Relaxed surfaces of YbPtGaIn (Cmc21)

Miller indices refer to the conventional cell with roughly a = 4.4 Å, b = 10.2 Å, c = 7.3 Å. A slab's termination, or an adsorbate's site, needn't be the most stable one. Unless it was free, the lattice is the bulk crystal's, which may come from another functional.

A (010) slab (4 Ga, 4 In, 4 Pt and 4 Yb atoms), relaxed in RPBE:
16
Lattice="4.4084 0 0 0 7.5266 0 0 0 24.1312" pbc="T T F"
Yb 0 2.06 7.8
In 2.204 7.067 7.985
Ga 2.204 4.156 8.592
Pt 0 5.568 9.053
Pt 2.204 1.783 9.882
Ga 0 0.356 10.423
In 0 3.4 10.798
Yb 2.204 5.838 11.279
Yb 2.204 2.074 12.852
In 0 7.163 13.333
Ga 0 4.12 13.708
Pt 2.204 5.546 14.249
Pt 0 1.804 15.078
Ga 2.204 0.392 15.539
In 2.204 3.304 16.146
Yb 0 5.823 16.331

A (010) slab with H added as an adsorbate (8 Ga, 1 H, 8 In, 8 Pt and 8 Yb atoms), relaxed in RPBE with the first 18 atoms held:
33
Lattice="4.4084 7.5266 0 -4.4084 7.5266 0 0 0 24.1312" pbc="T T F"
Yb 0 2.06 6.55
Yb 0 9.586 6.55
In -2.204 7.067 6.735
In 2.204 7.067 6.735
Ga -2.204 4.156 7.342
Ga 2.204 4.156 7.342
Pt 0 5.568 7.803
Pt 0 13.094 7.803
Pt -2.204 9.309 8.632
Pt 2.204 9.309 8.632
Ga 0 0.356 9.173
Ga 0 7.883 9.173
In 0 3.4 9.548
In 0 10.926 9.548
Yb -2.204 5.838 10.029
Yb 2.204 5.838 10.029
Yb -2.204 9.601 11.602
Yb 2.204 9.601 11.602
In 0.008 7.15 12.095
In -0.008 14.676 12.095
Ga 0.021 4.126 12.452
Ga -0.021 11.653 12.452
Pt -2.204 5.515 12.9
Pt 2.204 5.579 13.079
Pt -0.008 1.817 13.83
Pt 0.008 9.344 13.83
Ga 2.204 7.918 14.35
Ga -2.204 8.04 14.288
In 2.204 10.848 14.888
In -2.204 10.909 14.937
Yb -0.137 5.893 15.109
Yb 0.137 13.42 15.109
H -2.204 7.064 15.741

A (010) slab with H added as an adsorbate (8 Ga, 1 H, 8 In, 8 Pt and 8 Yb atoms), relaxed in RPBE with the first 18 atoms held:
33
Lattice="4.4084 7.5266 0 -4.4084 7.5266 0 0 0 24.1312" pbc="T T F"
Yb 0 2.06 6.55
Yb 0 9.586 6.55
In -2.204 7.067 6.735
In 2.204 7.067 6.735
Ga -2.204 4.156 7.342
Ga 2.204 4.156 7.342
Pt 0 5.568 7.803
Pt 0 13.094 7.803
Pt -2.204 9.309 8.632
Pt 2.204 9.309 8.632
Ga 0 0.356 9.173
Ga 0 7.883 9.173
In 0 3.4 9.548
In 0 10.926 9.548
Yb -2.204 5.838 10.029
Yb 2.204 5.838 10.029
Yb -2.204 9.601 11.602
Yb 2.204 9.601 11.602
In 0.001 7.135 12.063
In 0.002 14.719 12.082
Ga 0.001 11.68 12.428
Ga 0 4.015 12.512
Pt -2.193 5.523 13.012
Pt 2.195 5.523 13.009
Pt 0.002 9.355 13.803
Pt 0.002 1.726 14.059
Ga -2.098 7.869 14.247
Ga 2.102 7.87 14.248
In -2.134 10.827 14.927
In 2.138 10.828 14.926
Yb 0.004 5.707 15.105
Yb -0.001 13.447 15.079
H 0.007 0.866 15.481
